Relaxed surfaces of MgC2B2 (P-31m)

Miller indices refer to the conventional cell with roughly a = 4.7 Å, c = 7.3 Å. A slab's termination, or an adsorbate's site, needn't be the most stable one. Unless it was free, the lattice is the bulk crystal's, which may come from another functional.

A (0001) slab (24 B, 24 C and 12 Mg atoms), relaxed in PBEsol:
60
Lattice="4.7456 0 0 0 8.2195 0 0 0 28.7809" pbc="T T F"
Mg 0.017 0 7.353
B 3.141 0 8.928
C 3.935 1.384 8.936
B 3.147 2.772 8.934
B 3.147 5.448 8.934
C 3.935 6.836 8.936
C 1.571 0 8.973
B 0.794 1.399 8.964
B 0.804 4.11 8.982
B 0.794 6.82 8.964
C 1.576 2.739 9.065
C 3.966 4.11 9.051
C 1.576 5.481 9.065
Mg 2.367 1.39 10.757
Mg 4.739 2.759 10.767
Mg 4.739 5.46 10.767
Mg 2.367 6.83 10.757
B 1.577 0 12.542
C 3.158 0 12.497
C 0.785 1.37 12.523
C 0.785 6.849 12.523
B 3.947 1.373 12.56
B 1.576 2.739 12.59
C 3.159 2.741 12.557
C 0.787 4.11 12.577
B 3.954 4.11 12.606
B 1.576 5.481 12.59
C 3.159 5.479 12.557
B 3.947 6.846 12.56
Mg 0.015 0 14.374
Mg 2.358 4.11 14.407
C 1.585 0 16.204
B 3.165 0 16.175
B 0.797 1.371 16.191
C 3.96 1.369 16.223
B 3.171 2.737 16.221
B 0.796 4.11 16.239
B 3.171 5.483 16.221
B 0.797 6.848 16.191
C 3.96 6.851 16.223
C 1.588 2.74 16.258
C 3.96 4.11 16.284
C 1.588 5.48 16.258
Mg 2.379 1.351 18.014
Mg 0.006 2.72 18.024
Mg 0.006 5.499 18.024
Mg 2.379 6.869 18.014
C 3.153 0 19.73
C 0.797 1.371 19.716
C 0.797 6.848 19.716
B 1.569 0 19.799
B 3.971 1.338 19.847
B 1.578 2.71 19.817
C 3.183 2.726 19.845
C 0.801 4.11 19.808
B 1.578 5.509 19.817
C 3.183 5.493 19.845
B 3.971 6.882 19.847
B 3.977 4.11 19.853
Mg 2.356 4.11 21.428

A (0001) slab (12 B, 12 C and 6 Mg atoms), relaxed in PBEsol with the first 15 atoms held:
30
Lattice="4.7456 0 0 -2.3728 4.1098 0 0 0 26.9664" pbc="T T F"
C 3.164 0 10.723
C 0.791 1.37 10.723
C -1.582 2.74 10.723
B 1.584 0 10.761
B -0.792 1.372 10.761
B 1.581 2.738 10.761
Mg 0 0 12.576
C 1.582 0 14.428
B 3.161 0 14.39
C -0.791 1.37 14.428
B 0.792 1.372 14.39
B -1.581 2.738 14.39
C 1.582 2.74 14.428
Mg 2.373 1.37 16.191
Mg 0 2.74 16.191
B 3.185 0 7.103
B 0.78 1.352 7.103
B -1.592 2.758 7.103
C 1.594 0 7.197
C -0.797 1.381 7.197
C 1.576 2.729 7.197
Mg 2.373 1.37 8.909
Mg 0 2.74 8.909
B 1.587 0 18.023
C 3.163 0 17.994
B -0.794 1.375 18.023
C 0.791 1.371 17.994
C -1.581 2.739 17.994
B 1.579 2.735 18.023
Mg 0 0 19.797
